Relaxed surfaces of ZnV3O8 (Iba2)

Miller indices refer to the conventional cell with roughly a = 9.9 Å, b = 14.3 Å, c = 8.4 Å. A slab's termination, or an adsorbate's site, needn't be the most stable one. Unless it was free, the lattice is the bulk crystal's, which may come from another functional.

A (110) slab (32 O, 12 V and 4 Zn atoms, net moment 4 μB), relaxed in r2SCAN+U with the first 16 atoms held:
48
Lattice="8.417 0 0 4.2085 8.6749 0 0 0 21.6598" pbc="T T F"
O 2.518 2.97 8.401
O 10.974 8.419 8.421
O 5.445 2.15 8.591
O 8.18 2.31 8.63
O 4.779 4.968 8.603
O 8.988 4.85 8.774
V 5.217 0.192 9.512
Zn 8.446 0.332 9.451
Zn 4.238 3.409 9.713
V 9.426 3.548 9.652
O 8.988 7.565 10.39
O 3.972 1.431 10.533
O 1.236 1.591 10.573
O 4.779 7.448 10.56
O 2.557 3.997 10.742
O 6.726 0.77 10.762
O 2.61 1.249 6.153
O 9.641 3.871 6.227
O 6.926 1.047 6.297
O 3.972 3.958 6.299
O 9.753 7.034 6.376
O 4.023 6.889 6.567
V 2.579 3.016 6.685
O 6.78 6.568 6.718
V 11.097 7.914 6.753
O 6.68 3.922 6.922
Zn 8.494 5.433 6.905
V 5.17 5.292 7.065
V 6.843 8.394 7.138
V 6.811 2.337 7.564
O 5.565 8.572 8.12
O 8.219 8.564 8.054
O 5.57 3.844 11.043
O 8.221 3.855 11.108
V 2.603 1.411 11.598
V 6.846 4.027 12.026
V 5.17 7.128 12.1
O 6.686 8.498 12.235
Zn 8.492 6.991 12.261
V 2.675 4.506 12.41
O 6.778 5.849 12.448
V 6.792 0.728 12.478
O 4.018 5.53 12.595
O 9.746 5.387 12.784
O 2.714 2.698 12.872
O 9.65 8.541 12.94
O 12.399 8.467 12.862
O 6.823 2.495 13.007

A (110) slab with OH added as an adsorbate (1 H, 33 O, 12 V and 4 Zn atoms, net moment 3 μB), relaxed in r2SCAN+U with the first 16 atoms held:
50
Lattice="8.417 0 0 4.2085 8.6749 0 0 0 21.6598" pbc="T T F"
O 2.61 1.249 6.153
O 9.641 3.871 6.227
O 6.926 1.047 6.297
O 3.972 3.958 6.299
O 9.753 7.034 6.376
O 4.023 6.889 6.567
V 2.579 3.016 6.685
O 6.78 6.568 6.718
V 11.097 7.914 6.753
O 6.68 3.922 6.922
Zn 8.494 5.433 6.905
V 5.17 5.292 7.065
V 6.843 8.394 7.138
V 6.811 2.337 7.564
O 5.565 8.572 8.12
O 8.219 8.564 8.054
O 2.53 2.999 8.411
O 5.435 2.084 8.488
O 10.904 8.217 8.48
O 8.157 2.257 8.636
O 4.782 5.079 8.605
O 8.988 4.871 8.726
V 5.125 0.139 9.573
Zn 8.422 0.335 9.584
Zn 4.129 3.384 9.632
V 9.411 3.568 9.63
O 8.827 7.497 10.322
O 4.001 1.288 10.41
O 4.727 7.26 10.573
O 6.635 0.618 10.69
O 1.239 1.584 10.67
O 2.493 4.064 10.76
O 5.547 3.73 10.909
O 8.218 3.9 11.104
V 2.622 1.16 11.594
V 6.779 3.954 11.95
V 5.066 6.992 12.133
O 9.837 6.095 12.26
Zn 8.211 7.048 12.328
O 6.636 8.227 12.297
V 2.446 4.839 12.403
V 6.715 0.685 12.467
O 6.644 5.682 12.486
O 2.96 2.221 12.75
O 3.979 5.511 12.693
O 12.285 8.387 12.85
O 6.814 2.427 12.937
O 5.3 0.018 12.959
O 10.163 4.153 13.887
H 2.138 3.292 14.101

A (110) slab with OH added as an adsorbate (1 H, 33 O, 12 V and 4 Zn atoms, net moment 3 μB), relaxed in r2SCAN+U with the first 16 atoms held:
50
Lattice="8.417 0 0 4.2085 8.6749 0 0 0 21.6598" pbc="T T F"
O 2.61 1.249 6.153
O 9.641 3.871 6.227
O 6.926 1.047 6.297
O 3.972 3.958 6.299
O 9.753 7.034 6.376
O 4.023 6.889 6.567
V 2.579 3.016 6.685
O 6.78 6.568 6.718
V 11.097 7.914 6.753
O 6.68 3.922 6.922
Zn 8.494 5.433 6.905
V 5.17 5.292 7.065
V 6.843 8.394 7.138
V 6.811 2.337 7.564
O 5.565 8.572 8.12
O 8.219 8.564 8.054
O 2.537 3.024 8.417
O 10.978 8.219 8.489
O 5.477 2.071 8.567
O 8.192 2.292 8.578
O 4.797 5.055 8.609
O 9.006 4.906 8.724
Zn 8.434 0.382 9.496
V 5.196 0.123 9.568
Zn 4.134 3.339 9.639
V 9.431 3.598 9.611
O 8.963 7.497 10.447
O 3.949 1.37 10.546
O 4.885 7.348 10.548
O 1.217 1.589 10.608
O 6.745 0.696 10.764
O 2.473 4.116 10.773
O 5.436 3.765 11.041
O 8.104 3.889 11.006
V 2.578 1.27 11.587
V 6.754 4.002 11.958
V 5.104 7.087 12.115
Zn 8.346 7.04 12.267
O 6.732 8.306 12.307
O 3.952 5.789 12.42
O 6.623 5.775 12.442
V 6.85 0.732 12.471
V 2.573 4.641 12.536
O 2.643 2.527 12.693
O 9.65 5.578 12.658
O 4.117 8.442 12.826
O 6.845 2.462 12.966
O 9.74 8.595 12.997
O 2.829 4.302 14.286
H 3.043 3.386 14.495

A (110) slab with OH added as an adsorbate (1 H, 33 O, 12 V and 4 Zn atoms, net moment 3 μB), relaxed in r2SCAN+U with the first 16 atoms held:
50
Lattice="8.417 0 0 4.2085 8.6749 0 0 0 21.6598" pbc="T T F"
O 2.61 1.249 6.153
O 9.641 3.871 6.227
O 6.926 1.047 6.297
O 3.972 3.958 6.299
O 9.753 7.034 6.376
O 4.023 6.889 6.567
V 2.579 3.016 6.685
O 6.78 6.568 6.718
V 11.097 7.914 6.753
O 6.68 3.922 6.922
Zn 8.494 5.433 6.905
V 5.17 5.292 7.065
V 6.843 8.394 7.138
V 6.811 2.337 7.564
O 5.565 8.572 8.12
O 8.219 8.564 8.054
O 2.498 3.026 8.425
O 10.976 8.215 8.483
O 5.474 2.067 8.556
O 8.203 2.297 8.572
O 4.792 5.034 8.606
O 9.043 4.913 8.702
Zn 8.438 0.359 9.536
V 5.197 0.105 9.573
Zn 4.128 3.267 9.552
V 9.355 3.651 9.697
O 8.957 7.477 10.439
O 3.91 1.346 10.509
O 1.201 1.627 10.635
O 4.822 7.339 10.563
O 6.727 0.709 10.749
O 2.212 4.177 10.737
O 7.977 3.879 10.82
O 5.271 3.741 11.052
V 2.573 1.282 11.597
V 6.626 3.999 11.909
V 5.093 7.086 12.127
Zn 8.414 7.196 12.333
O 6.727 8.309 12.32
V 6.818 0.77 12.473
O 3.737 5.72 12.509
O 6.482 5.652 12.48
O 2.728 2.583 12.645
V 2.427 4.679 12.673
O 9.457 5.589 12.684
O 6.826 2.55 12.941
O 12.43 8.538 12.86
O 9.672 8.664 13.008
O 2.469 4.298 14.417
H 2.865 3.442 14.618

A (110) slab with O added as an adsorbate (33 O, 12 V and 4 Zn atoms, net moment 4 μB), relaxed in r2SCAN+U with the first 16 atoms held:
49
Lattice="8.417 0 0 4.2085 8.6749 0 0 0 21.6598" pbc="T T F"
O 2.61 1.249 6.153
O 9.641 3.871 6.227
O 6.926 1.047 6.297
O 3.972 3.958 6.299
O 9.753 7.034 6.376
O 4.023 6.889 6.567
V 2.579 3.016 6.685
O 6.78 6.568 6.718
V 11.097 7.914 6.753
O 6.68 3.922 6.922
Zn 8.494 5.433 6.905
V 5.17 5.292 7.065
V 6.843 8.394 7.138
V 6.811 2.337 7.564
O 5.565 8.572 8.12
O 8.219 8.564 8.054
O 2.538 3.009 8.413
O 10.961 8.214 8.484
O 5.475 2.06 8.56
O 8.179 2.276 8.607
O 4.828 5.063 8.618
O 8.944 4.902 8.718
V 5.183 0.084 9.59
Zn 8.463 0.37 9.552
Zn 4.24 3.342 9.594
V 9.413 3.597 9.578
O 8.942 7.45 10.457
O 3.974 1.376 10.583
O 1.288 1.712 10.626
O 2.573 4.311 10.572
O 4.87 7.417 10.604
O 6.742 0.576 10.8
O 5.505 3.692 11.08
O 8.208 3.825 11.077
V 2.622 1.466 11.652
V 6.841 3.649 12.035
V 5.179 7.189 12.174
V 2.767 4.595 12.274
Zn 8.692 6.89 12.341
O 6.555 8.661 12.396
V 6.76 0.517 12.526
O 4.107 5.591 12.572
O 6.848 6.229 12.565
O 2.829 2.844 12.784
O 9.829 5.383 12.808
O 12.337 8.324 13.015
O 6.87 2.212 13.057
O 9.583 8.452 13.06
O 6.793 4.98 13.245

A (110) slab with O added as an adsorbate (33 O, 12 V and 4 Zn atoms, net moment 2 μB), relaxed in r2SCAN+U with the first 16 atoms held:
49
Lattice="8.417 0 0 4.2085 8.6749 0 0 0 21.6598" pbc="T T F"
O 2.61 1.249 6.153
O 9.641 3.871 6.227
O 6.926 1.047 6.297
O 3.972 3.958 6.299
O 9.753 7.034 6.376
O 4.023 6.889 6.567
V 2.579 3.016 6.685
O 6.78 6.568 6.718
V 11.097 7.914 6.753
O 6.68 3.922 6.922
Zn 8.494 5.433 6.905
V 5.17 5.292 7.065
V 6.843 8.394 7.138
V 6.811 2.337 7.564
O 5.565 8.572 8.12
O 8.219 8.564 8.054
O 2.501 2.97 8.406
O 10.967 8.228 8.489
O 5.474 2.078 8.58
O 8.201 2.291 8.561
O 4.795 5.052 8.61
O 9.078 4.961 8.688
Zn 8.465 0.414 9.521
V 5.202 0.151 9.576
Zn 4.149 3.335 9.598
V 9.478 3.697 9.657
O 2.373 4.204 10.536
O 8.951 7.561 10.493
O 3.943 1.445 10.587
O 4.835 7.373 10.61
O 1.237 1.65 10.672
O 6.763 0.731 10.761
O 8.086 3.925 10.866
O 5.41 3.846 11.043
V 2.598 1.395 11.661
V 6.758 4.083 11.905
V 5.076 7.122 12.181
Zn 8.4 7.065 12.335
O 6.748 8.433 12.344
O 6.65 5.83 12.41
V 6.868 0.811 12.472
O 3.992 5.839 12.585
O 2.676 2.764 12.716
O 9.585 5.548 12.756
O 6.879 2.576 12.912
O 12.528 8.526 12.857
O 5.55 0.013 13.007
V 2.582 4.678 13.042
O 2.733 4.633 14.607

A (110) slab with O2H added as an adsorbate (1 H, 34 O, 12 V and 4 Zn atoms, net moment 3 μB), relaxed in r2SCAN+U with the first 16 atoms held:
51
Lattice="8.417 0 0 4.2085 8.6749 0 0 0 21.6598" pbc="T T F"
O 2.61 1.249 6.153
O 9.641 3.871 6.227
O 6.926 1.047 6.297
O 3.972 3.958 6.299
O 9.753 7.034 6.376
O 4.023 6.889 6.567
V 2.579 3.016 6.685
O 6.78 6.568 6.718
V 11.097 7.914 6.753
O 6.68 3.922 6.922
Zn 8.494 5.433 6.905
V 5.17 5.292 7.065
V 6.843 8.394 7.138
V 6.811 2.337 7.564
O 5.565 8.572 8.12
O 8.219 8.564 8.054
O 2.538 3.021 8.416
O 10.977 8.22 8.489
O 5.477 2.071 8.569
O 8.192 2.291 8.578
O 4.8 5.057 8.61
O 9.002 4.907 8.722
Zn 8.438 0.383 9.5
V 5.195 0.122 9.571
Zn 4.141 3.339 9.635
V 9.431 3.598 9.605
O 8.965 7.495 10.451
O 3.954 1.375 10.559
O 1.225 1.59 10.61
O 4.899 7.357 10.554
O 2.478 4.134 10.748
O 6.748 0.689 10.766
O 5.445 3.766 11.04
O 8.11 3.884 11.002
V 2.582 1.289 11.601
V 6.762 3.999 11.958
V 5.121 7.095 12.12
Zn 8.355 7.028 12.27
O 6.735 8.317 12.319
O 3.982 5.77 12.408
O 6.641 5.776 12.443
V 6.851 0.725 12.474
V 2.596 4.641 12.51
O 2.624 2.569 12.683
O 9.643 5.533 12.694
O 4.116 8.433 12.831
O 6.853 2.453 12.962
O 9.743 8.581 12.999
O 2.924 4.159 14.276
O 2.985 5.435 14.925
H 10.592 5.407 15.455

A (110) slab with O2H added as an adsorbate (1 H, 34 O, 12 V and 4 Zn atoms, net moment 3 μB), relaxed in r2SCAN+U with the first 16 atoms held:
51
Lattice="8.417 0 0 4.2085 8.6749 0 0 0 21.6598" pbc="T T F"
O 2.61 1.249 6.153
O 9.641 3.871 6.227
O 6.926 1.047 6.297
O 3.972 3.958 6.299
O 9.753 7.034 6.376
O 4.023 6.889 6.567
V 2.579 3.016 6.685
O 6.78 6.568 6.718
V 11.097 7.914 6.753
O 6.68 3.922 6.922
Zn 8.494 5.433 6.905
V 5.17 5.292 7.065
V 6.843 8.394 7.138
V 6.811 2.337 7.564
O 5.565 8.572 8.12
O 8.219 8.564 8.054
O 2.526 3.008 8.408
O 5.448 2.091 8.517
O 10.898 8.221 8.483
O 8.175 2.256 8.604
O 4.791 5.083 8.609
O 8.986 4.894 8.723
Zn 8.397 0.352 9.532
V 5.116 0.134 9.587
Zn 4.091 3.419 9.627
V 9.401 3.585 9.629
O 3.987 1.261 10.448
O 8.92 7.472 10.386
O 4.874 7.348 10.481
O 1.22 1.562 10.625
O 6.639 0.643 10.683
O 2.446 4.042 10.759
O 5.407 3.715 11.007
O 8.079 3.83 11.011
V 2.572 1.207 11.587
V 6.712 3.948 11.953
V 5.138 7.068 12.049
Zn 8.323 6.988 12.347
O 6.736 8.273 12.299
O 6.604 5.701 12.433
O 3.83 5.75 12.406
V 6.765 0.681 12.45
V 2.549 4.675 12.54
O 2.747 2.384 12.707
O 9.555 5.52 12.683
O 12.414 8.501 12.781
O 6.775 2.406 12.954
O 9.636 8.526 12.958
O 2.723 4.31 14.329
O 4.067 3.833 14.436
H 3.919 2.873 14.468

A (110) slab with O2H added as an adsorbate (1 H, 34 O, 12 V and 4 Zn atoms, net moment 3 μB), relaxed in r2SCAN+U with the first 16 atoms held:
51
Lattice="8.417 0 0 4.2085 8.6749 0 0 0 21.6598" pbc="T T F"
O 2.61 1.249 6.153
O 9.641 3.871 6.227
O 6.926 1.047 6.297
O 3.972 3.958 6.299
O 9.753 7.034 6.376
O 4.023 6.889 6.567
V 2.579 3.016 6.685
O 6.78 6.568 6.718
V 11.097 7.914 6.753
O 6.68 3.922 6.922
Zn 8.494 5.433 6.905
V 5.17 5.292 7.065
V 6.843 8.394 7.138
V 6.811 2.337 7.564
O 5.565 8.572 8.12
O 8.219 8.564 8.054
O 2.532 3.016 8.413
O 10.972 8.215 8.488
O 5.474 2.067 8.563
O 8.186 2.293 8.59
O 4.799 5.06 8.61
O 8.995 4.895 8.733
Zn 8.44 0.395 9.495
V 5.195 0.111 9.576
Zn 4.15 3.338 9.625
V 9.437 3.592 9.62
O 4.992 7.41 10.505
O 8.974 7.483 10.465
O 3.968 1.379 10.572
O 1.235 1.607 10.606
O 2.524 4.112 10.741
O 6.753 0.676 10.756
O 5.487 3.777 11.007
O 8.134 3.886 11.057
V 2.586 1.298 11.603
V 6.761 4.002 11.98
V 5.152 7.104 12.071
O 3.958 5.853 12.263
Zn 8.391 7.021 12.298
O 6.766 8.352 12.324
O 6.661 5.807 12.422
V 6.866 0.7 12.464
V 2.656 4.613 12.508
O 2.615 2.564 12.725
O 9.701 5.45 12.795
O 4.153 8.461 12.801
O 6.83 2.422 12.956
O 9.768 8.527 12.997
H 4.355 2.855 14.102
O 4.562 3.806 14.072
O 3.269 4.385 14.234

A (110) slab with OH added as an adsorbate (1 H, 33 O, 12 V and 4 Zn atoms, net moment 3 μB), relaxed in r2SCAN+U with the first 16 atoms held:
50
Lattice="8.417 0 0 4.2085 8.6749 0 0 0 21.6598" pbc="T T F"
O 2.61 1.249 6.153
O 9.641 3.871 6.227
O 6.926 1.047 6.297
O 3.972 3.958 6.299
O 9.753 7.034 6.376
O 4.023 6.889 6.567
V 2.579 3.016 6.685
O 6.78 6.568 6.718
V 11.097 7.914 6.753
O 6.68 3.922 6.922
Zn 8.494 5.433 6.905
V 5.17 5.292 7.065
V 6.843 8.394 7.138
V 6.811 2.337 7.564
O 5.565 8.572 8.12
O 8.219 8.564 8.054
O 2.532 3.01 8.418
O 5.467 2.06 8.549
O 10.984 8.19 8.491
O 8.19 2.286 8.575
O 4.793 5.087 8.613
O 8.962 4.91 8.705
Zn 4.206 3.334 9.54
V 9.367 3.564 9.524
V 5.227 0.118 9.584
Zn 0.109 0.195 9.707
O 8.934 7.512 10.463
O 4.006 1.469 10.584
O 1.301 1.632 10.642
O 2.479 4.313 10.601
O 6.762 0.668 10.744
O 5.429 3.847 10.985
O 8.113 3.818 10.961
O 4.89 7.393 10.962
V 2.66 1.439 11.646
V 6.76 3.994 11.913
V 2.56 4.579 12.284
Zn 8.399 7.077 12.334
O 6.874 8.594 12.332
O 6.712 5.787 12.412
V 6.757 0.744 12.49
V 5.141 6.897 12.529
O 9.637 5.41 12.75
O 3.961 5.593 12.723
O 2.658 2.877 12.807
O 6.752 2.536 12.947
O 12.347 8.587 12.935
O 9.645 8.543 12.989
O 5.575 7.273 14.244
H 5.399 8.162 14.57

A (110) slab with O added as an adsorbate (33 O, 12 V and 4 Zn atoms, net moment 2 μB), relaxed in r2SCAN+U with the first 16 atoms held:
49
Lattice="8.417 0 0 4.2085 8.6749 0 0 0 21.6598" pbc="T T F"
O 2.61 1.249 6.153
O 9.641 3.871 6.227
O 6.926 1.047 6.297
O 3.972 3.958 6.299
O 9.753 7.034 6.376
O 4.023 6.889 6.567
V 2.579 3.016 6.685
O 6.78 6.568 6.718
V 11.097 7.914 6.753
O 6.68 3.922 6.922
Zn 8.494 5.433 6.905
V 5.17 5.292 7.065
V 6.843 8.394 7.138
V 6.811 2.337 7.564
O 5.565 8.572 8.12
O 8.219 8.564 8.054
O 2.507 3.01 8.407
O 8.26 2.315 8.519
O 10.998 8.195 8.506
O 5.504 2.081 8.563
O 4.776 5.094 8.605
O 8.92 4.849 8.731
V 5.184 0.091 9.626
Zn 4.175 3.356 9.571
V 9.293 3.493 9.554
Zn 0.13 0.018 9.756
O 1.286 1.533 10.506
O 4.046 1.516 10.548
O 8.846 7.495 10.478
O 2.421 4.167 10.565
O 6.685 0.586 10.858
O 8.206 3.579 10.896
O 5.459 3.938 10.92
O 4.826 7.373 11.12
V 2.633 1.491 11.57
V 6.76 3.858 11.904
O 2.712 0.029 12.24
V 2.433 4.515 12.299
Zn 8.107 7.034 12.37
O 7.061 5.356 12.509
V 6.48 0.712 12.577
O 9.577 5.435 12.711
O 2.466 2.818 12.826
O 3.807 5.398 12.836
V 4.535 7.077 12.753
O 6.535 2.446 13.009
O 9.361 8.546 13.031
O 11.996 8.516 13.287
O 5.791 7.079 13.731

A (110) slab with O added as an adsorbate (33 O, 12 V and 4 Zn atoms, net moment 2 μB), relaxed in r2SCAN+U with the first 16 atoms held:
49
Lattice="8.417 0 0 4.2085 8.6749 0 0 0 21.6598" pbc="T T F"
O 2.61 1.249 6.153
O 9.641 3.871 6.227
O 6.926 1.047 6.297
O 3.972 3.958 6.299
O 9.753 7.034 6.376
O 4.023 6.889 6.567
V 2.579 3.016 6.685
O 6.78 6.568 6.718
V 11.097 7.914 6.753
O 6.68 3.922 6.922
Zn 8.494 5.433 6.905
V 5.17 5.292 7.065
V 6.843 8.394 7.138
V 6.811 2.337 7.564
O 5.565 8.572 8.12
O 8.219 8.564 8.054
O 2.526 3.015 8.418
O 10.98 8.194 8.491
O 5.471 2.065 8.556
O 8.188 2.274 8.575
O 4.796 5.078 8.613
O 8.948 4.902 8.706
V 9.355 3.557 9.527
V 5.227 0.126 9.586
Zn 4.202 3.339 9.551
Zn 0.111 0.192 9.694
O 8.938 7.521 10.467
O 4.003 1.486 10.572
O 1.287 1.629 10.636
O 2.451 4.304 10.603
O 6.767 0.658 10.766
O 4.874 7.359 10.89
O 5.418 3.836 11.022
O 8.084 3.83 10.962
V 2.656 1.435 11.636
V 6.752 3.979 11.945
V 2.496 4.56 12.289
Zn 8.391 7.081 12.338
O 6.919 8.585 12.282
V 6.797 0.712 12.506
O 6.665 5.782 12.482
V 5.078 6.852 12.467
O 9.573 5.408 12.746
O 3.896 5.558 12.702
O 2.623 2.865 12.807
O 12.391 8.512 12.927
O 6.78 2.505 12.951
O 9.68 8.535 13.003
O 5.495 7.352 14.145

A (110) slab with O added as an adsorbate (33 O, 12 V and 4 Zn atoms, net moment 2 μB), relaxed in r2SCAN+U with the first 16 atoms held:
49
Lattice="8.417 0 0 4.2085 8.6749 0 0 0 21.6598" pbc="T T F"
O 2.61 1.249 6.153
O 9.641 3.871 6.227
O 6.926 1.047 6.297
O 3.972 3.958 6.299
O 9.753 7.034 6.376
O 4.023 6.889 6.567
V 2.579 3.016 6.685
O 6.78 6.568 6.718
V 11.097 7.914 6.753
O 6.68 3.922 6.922
Zn 8.494 5.433 6.905
V 5.17 5.292 7.065
V 6.843 8.394 7.138
V 6.811 2.337 7.564
O 5.565 8.572 8.12
O 8.219 8.564 8.054
O 2.533 3.001 8.419
O 10.978 8.189 8.495
O 5.472 2.06 8.567
O 8.193 2.281 8.571
O 4.798 5.081 8.611
O 8.968 4.919 8.703
V 9.37 3.575 9.526
V 5.208 0.099 9.585
Zn 4.207 3.335 9.558
Zn 0.083 0.172 9.672
O 8.941 7.482 10.463
O 3.957 1.397 10.599
O 2.494 4.321 10.583
O 1.28 1.656 10.68
O 6.743 0.66 10.755
O 5.077 7.407 10.776
O 8.091 3.816 10.942
O 5.387 3.85 11.034
V 2.62 1.384 11.666
V 6.756 4.008 11.921
V 2.646 4.583 12.268
Zn 8.384 6.972 12.306
O 6.71 8.488 12.352
V 6.733 0.728 12.488
O 6.789 5.724 12.462
O 3.982 5.686 12.648
O 2.727 2.839 12.76
O 9.714 5.373 12.751
V 5.133 7.074 12.823
O 6.752 2.475 12.937
O 12.356 8.515 12.94
O 9.61 8.54 12.957
O 5.567 7.076 14.338

A (110) slab with O added as an adsorbate (33 O, 12 V and 4 Zn atoms, net moment 2 μB), relaxed in r2SCAN+U with the first 16 atoms held:
49
Lattice="8.417 0 0 4.2085 8.6749 0 0 0 21.6598" pbc="T T F"
O 2.61 1.249 6.153
O 9.641 3.871 6.227
O 6.926 1.047 6.297
O 3.972 3.958 6.299
O 9.753 7.034 6.376
O 4.023 6.889 6.567
V 2.579 3.016 6.685
O 6.78 6.568 6.718
V 11.097 7.914 6.753
O 6.68 3.922 6.922
Zn 8.494 5.433 6.905
V 5.17 5.292 7.065
V 6.843 8.394 7.138
V 6.811 2.337 7.564
O 5.565 8.572 8.12
O 8.219 8.564 8.054
O 5.406 2.055 8.444
O 2.52 2.96 8.399
O 10.92 8.2 8.493
O 8.142 2.255 8.643
O 4.684 5.181 8.579
O 8.933 4.852 8.753
Zn 4.24 3.363 9.519
V 5.202 0.146 9.599
V 9.406 3.515 9.566
Zn 8.461 0.193 9.722
O 5.885 4.005 10.411
O 8.967 7.498 10.402
O 4.075 1.372 10.521
O 6.612 0.718 10.639
O 1.371 1.514 10.561
O 2.617 4.135 10.56
O 4.583 7.467 11.037
O 8.374 3.633 11.193
V 2.659 1.284 11.616
V 6.835 4.048 11.734
O 6.816 8.421 12.222
V 2.788 4.395 12.267
O 7.009 5.778 12.339
V 5.322 6.733 12.358
Zn 8.68 6.92 12.411
V 6.502 1 12.455
O 4.336 5.089 12.457
O 10.006 5.421 12.749
O 2.73 2.653 12.778
O 6.195 2.783 12.761
O 7.953 0.787 13.027
O 9.612 8.501 13.001
O 4.922 7.314 13.762

A (110) slab with O added as an adsorbate (33 O, 12 V and 4 Zn atoms, net moment 2 μB), relaxed in r2SCAN+U with the first 16 atoms held:
49
Lattice="8.417 0 0 4.2085 8.6749 0 0 0 21.6598" pbc="T T F"
O 2.61 1.249 6.153
O 9.641 3.871 6.227
O 6.926 1.047 6.297
O 3.972 3.958 6.299
O 9.753 7.034 6.376
O 4.023 6.889 6.567
V 2.579 3.016 6.685
O 6.78 6.568 6.718
V 11.097 7.914 6.753
O 6.68 3.922 6.922
Zn 8.494 5.433 6.905
V 5.17 5.292 7.065
V 6.843 8.394 7.138
V 6.811 2.337 7.564
O 5.565 8.572 8.12
O 8.219 8.564 8.054
O 2.505 2.98 8.417
O 5.46 2.082 8.49
O 11.005 8.187 8.478
O 8.233 2.34 8.611
O 4.709 5.116 8.582
O 8.957 4.825 8.755
V 9.36 3.462 9.539
V 5.26 0.106 9.621
Zn 4.208 3.318 9.613
Zn 0.096 0.055 9.797
O 1.406 1.436 10.523
O 5.811 4.026 10.548
O 9.02 7.458 10.452
O 4.118 1.483 10.642
O 2.533 4.111 10.554
O 6.774 0.74 10.679
O 8.435 3.617 11.05
O 4.68 7.315 11.076
V 2.687 1.287 11.631
V 6.882 4.035 11.768
V 2.59 4.365 12.294
O 7.013 8.445 12.272
O 6.95 5.699 12.409
V 5.225 6.523 12.447
Zn 8.658 7.084 12.408
V 6.67 0.976 12.458
O 4.137 5.029 12.61
O 2.545 2.672 12.816
O 6.363 2.806 12.823
O 9.8 5.39 12.752
O 8.141 0.815 13.01
O 9.83 8.479 13.079
O 4.997 7.282 13.801

A (110) slab with O2H added as an adsorbate (1 H, 34 O, 12 V and 4 Zn atoms, net moment 3 μB), relaxed in r2SCAN+U with the first 16 atoms held:
51
Lattice="8.417 0 0 4.2085 8.6749 0 0 0 21.6598" pbc="T T F"
O 2.61 1.249 6.153
O 9.641 3.871 6.227
O 6.926 1.047 6.297
O 3.972 3.958 6.299
O 9.753 7.034 6.376
O 4.023 6.889 6.567
V 2.579 3.016 6.685
O 6.78 6.568 6.718
V 11.097 7.914 6.753
O 6.68 3.922 6.922
Zn 8.494 5.433 6.905
V 5.17 5.292 7.065
V 6.843 8.394 7.138
V 6.811 2.337 7.564
O 5.565 8.572 8.12
O 8.219 8.564 8.054
O 2.531 3.022 8.416
O 10.976 8.196 8.5
O 5.479 2.057 8.561
O 8.199 2.274 8.56
O 4.801 5.086 8.614
O 8.961 4.929 8.697
Zn 4.199 3.337 9.526
V 9.355 3.58 9.521
V 5.205 0.108 9.609
Zn 8.515 0.236 9.656
O 3.979 1.468 10.545
O 8.917 7.543 10.544
O 1.256 1.674 10.629
O 2.447 4.34 10.598
O 6.763 0.648 10.796
O 8.042 3.823 10.898
O 4.92 7.391 10.896
O 5.338 3.802 11.031
V 2.636 1.492 11.616
V 6.714 4.016 11.884
V 2.556 4.62 12.28
O 6.658 5.743 12.309
O 6.801 8.655 12.282
Zn 8.305 7.025 12.414
V 6.767 0.762 12.525
V 5.027 7.064 12.51
O 3.914 5.683 12.723
O 2.677 2.911 12.794
O 9.614 5.413 12.758
O 6.786 2.502 12.954
O 12.358 8.462 13.022
O 9.631 8.651 13.04
O 5.893 7.25 14.209
O 7.303 7.137 14.377
H 7.5 7.966 14.839

A (110) slab with O2H added as an adsorbate (1 H, 34 O, 12 V and 4 Zn atoms, net moment 3 μB), relaxed in r2SCAN+U with the first 16 atoms held:
51
Lattice="8.417 0 0 4.2085 8.6749 0 0 0 21.6598" pbc="T T F"
O 2.61 1.249 6.153
O 9.641 3.871 6.227
O 6.926 1.047 6.297
O 3.972 3.958 6.299
O 9.753 7.034 6.376
O 4.023 6.889 6.567
V 2.579 3.016 6.685
O 6.78 6.568 6.718
V 11.097 7.914 6.753
O 6.68 3.922 6.922
Zn 8.494 5.433 6.905
V 5.17 5.292 7.065
V 6.843 8.394 7.138
V 6.811 2.337 7.564
O 5.565 8.572 8.12
O 8.219 8.564 8.054
O 2.529 2.995 8.414
O 5.463 2.064 8.549
O 10.972 8.208 8.49
O 8.184 2.275 8.596
O 4.798 5.086 8.61
O 8.961 4.904 8.706
V 9.402 3.58 9.546
V 5.206 0.115 9.585
Zn 8.475 0.288 9.604
Zn 4.191 3.35 9.571
O 8.941 7.503 10.468
O 3.982 1.426 10.607
O 2.529 4.294 10.58
O 1.302 1.626 10.664
O 6.747 0.671 10.764
O 4.835 7.404 10.761
O 5.521 3.824 10.933
O 8.184 3.817 11.013
V 2.637 1.389 11.673
V 6.799 4.006 11.918
V 2.633 4.585 12.29
V 5.23 7.048 12.302
Zn 8.462 6.993 12.335
O 6.775 5.776 12.416
O 6.759 8.488 12.364
V 6.753 0.754 12.489
O 4.001 5.523 12.633
O 2.704 2.801 12.778
O 9.709 5.443 12.757
O 6.758 2.504 12.954
O 9.629 8.587 12.99
O 12.377 8.566 12.992
H 4.375 8.452 14.396
O 5.589 7.094 14.476
O 4.944 8.012 15.154

A (110) slab with O2H added as an adsorbate (1 H, 34 O, 12 V and 4 Zn atoms, net moment 3 μB), relaxed in r2SCAN+U with the first 16 atoms held:
51
Lattice="8.417 0 0 4.2085 8.6749 0 0 0 21.6598" pbc="T T F"
O 2.61 1.249 6.153
O 9.641 3.871 6.227
O 6.926 1.047 6.297
O 3.972 3.958 6.299
O 9.753 7.034 6.376
O 4.023 6.889 6.567
V 2.579 3.016 6.685
O 6.78 6.568 6.718
V 11.097 7.914 6.753
O 6.68 3.922 6.922
Zn 8.494 5.433 6.905
V 5.17 5.292 7.065
V 6.843 8.394 7.138
V 6.811 2.337 7.564
O 5.565 8.572 8.12
O 8.219 8.564 8.054
O 2.508 2.971 8.403
O 5.425 2.038 8.477
O 11.013 8.209 8.499
O 8.15 2.269 8.638
O 4.672 5.181 8.578
O 8.92 4.855 8.759
Zn 4.222 3.353 9.515
V 5.257 0.148 9.561
V 9.408 3.532 9.578
Zn 8.504 0.254 9.679
O 5.925 4.022 10.338
O 9.032 7.521 10.446
O 2.609 4.191 10.54
O 4.098 1.493 10.609
O 1.389 1.556 10.592
O 6.767 0.771 10.746
O 8.344 3.71 11.227
O 4.673 7.547 11.225
V 2.713 1.364 11.632
V 6.786 4.107 11.702
V 2.839 4.49 12.232
O 4.415 5.125 12.342
O 6.961 5.849 12.333
Zn 8.732 7.003 12.315
O 6.932 8.47 12.272
V 6.585 1.08 12.446
V 5.416 6.891 12.525
O 6.127 2.785 12.707
O 10.08 5.558 12.727
O 2.743 2.755 12.777
O 9.744 8.624 13.03
O 8.125 1.059 13.19
H 0.229 0.371 13.704
O 4.41 6.82 14.036
O 5.337 7.876 14.08
